Relaxed surfaces of ThLa2Te3 (Immm)

Miller indices refer to the conventional cell with roughly a = 4.5 Å, b = 13.6 Å, c = 6.4 Å. A slab's termination, or an adsorbate's site, needn't be the most stable one. Unless it was free, the lattice is the bulk crystal's, which may come from another functional.

A (130) slab (6 La, 9 Te and 3 Th atoms), relaxed in RPBE:
18
Lattice="6.4713 0 0 -3.2356 9.7112 0 0 0 22.185" pbc="T T F"
Te 3.236 2.851 7.638
Te 0 6.011 7.629
Te 3.236 9.364 7.654
La 3.236 6.083 7.983
La 0 9.328 8.067
Th 0 2.788 8.235
Te 3.236 6.485 10.982
Th 0 0 11.092
Te 3.236 0 11.092
La 3.236 3.242 11.067
La 0 6.47 11.118
Te 0 3.226 11.203
Th 3.236 6.923 13.949
La 3.236 0.383 14.118
La 0 3.629 14.202
Te 0 0.347 14.531
Te 0 6.86 14.547
Te 3.236 3.7 14.556

A (130) slab with H added as an adsorbate (1 H, 6 La, 9 Te and 3 Th atoms), relaxed in RPBE with the first 12 atoms held:
19
Lattice="6.4713 0 0 -3.2356 9.7112 0 0 0 22.185" pbc="T T F"
Te 3.236 2.851 6.388
Te 0 6.011 6.379
Te 3.236 9.364 6.404
La 3.236 6.083 6.733
La 0 9.328 6.817
Th 0 2.788 6.985
Te 3.236 6.485 9.732
Th 0 0 9.842
Te 3.236 0 9.842
La 3.236 3.242 9.817
La 0 6.47 9.868
Te 0 3.226 9.953
La 3.236 0.219 12.901
Th 3.236 6.739 12.928
La 0 3.486 12.983
Te 0 0.229 13.211
Te 3.236 3.492 13.277
Te 0 6.71 13.269
H 3.236 6.771 15.023

A (130) slab with H added as an adsorbate (1 H, 6 La, 9 Te and 3 Th atoms), relaxed in RPBE with the first 12 atoms held:
19
Lattice="6.4713 0 0 -3.2356 9.7112 0 0 0 22.185" pbc="T T F"
Te 3.236 2.851 6.388
Te 0 6.011 6.379
Te 3.236 9.364 6.404
La 3.236 6.083 6.733
La 0 9.328 6.817
Th 0 2.788 6.985
Te 3.236 6.485 9.732
Th 0 0 9.842
Te 3.236 0 9.842
La 3.236 3.242 9.817
La 0 6.47 9.868
Te 0 3.226 9.953
Th 3.58 6.893 12.79
La 2.83 0.041 12.973
La -0.01 3.472 12.953
Te 6.072 0.296 13.096
Te 0.377 6.615 13.178
Te 3.242 3.548 13.29
H -1.733 8.215 14.135

A (001) slab (6 La, 9 Te and 3 Th atoms), relaxed in RPBE:
18
Lattice="4.5687 0 0 0 13.7614 0 0 0 22.1113" pbc="T T F"
Te 2.284 2.213 7.55
Te 2.284 11.548 7.55
Te 2.284 6.881 7.656
La 0 4.552 8.014
La 0 9.21 8.014
Th 0 0 8.087
Te 0 0 11.056
La 2.284 2.294 11.056
Te 0 4.619 11.056
Th 2.284 6.881 11.056
Te 0 9.142 11.056
La 2.284 11.467 11.056
Th 0 0 14.024
La 0 4.552 14.097
La 0 9.21 14.097
Te 2.284 6.881 14.455
Te 2.284 2.213 14.561
Te 2.284 11.548 14.561

A (001) slab with H added as an adsorbate (1 H, 12 La, 18 Te and 6 Th atoms), relaxed in RPBE with the first 24 atoms held:
37
Lattice="9.1373 0 0 0 13.7614 0 0 0 22.1113" pbc="T T F"
Te 2.284 2.213 6.3
Te 6.853 2.213 6.3
Te 2.284 11.548 6.3
Te 6.853 11.548 6.3
Te 2.284 6.881 6.406
Te 6.853 6.881 6.406
Th 0 0 6.837
Th 4.569 0 6.837
La 0 4.552 6.764
La 4.569 4.552 6.764
La 0 9.21 6.764
La 4.569 9.21 6.764
Te 0 0 9.806
Te 4.569 0 9.806
La 2.284 2.294 9.806
La 6.853 2.294 9.806
Te 0 4.619 9.806
Te 4.569 4.619 9.806
Th 2.284 6.881 9.806
Th 6.853 6.881 9.806
Te 0 9.142 9.806
Te 4.569 9.142 9.806
La 2.284 11.467 9.806
La 6.853 11.467 9.806
Th 4.569 0.001 12.786
La 0 4.539 12.859
La 4.569 4.579 12.851
La 0 9.225 12.86
La 4.569 9.185 12.852
Th 0 0.002 12.986
Te 2.269 6.882 13.199
Te 6.868 6.882 13.199
Te 2.317 2.246 13.26
Te 6.821 2.246 13.26
Te 2.316 11.518 13.259
Te 6.821 11.518 13.259
H 0 13.756 15.093
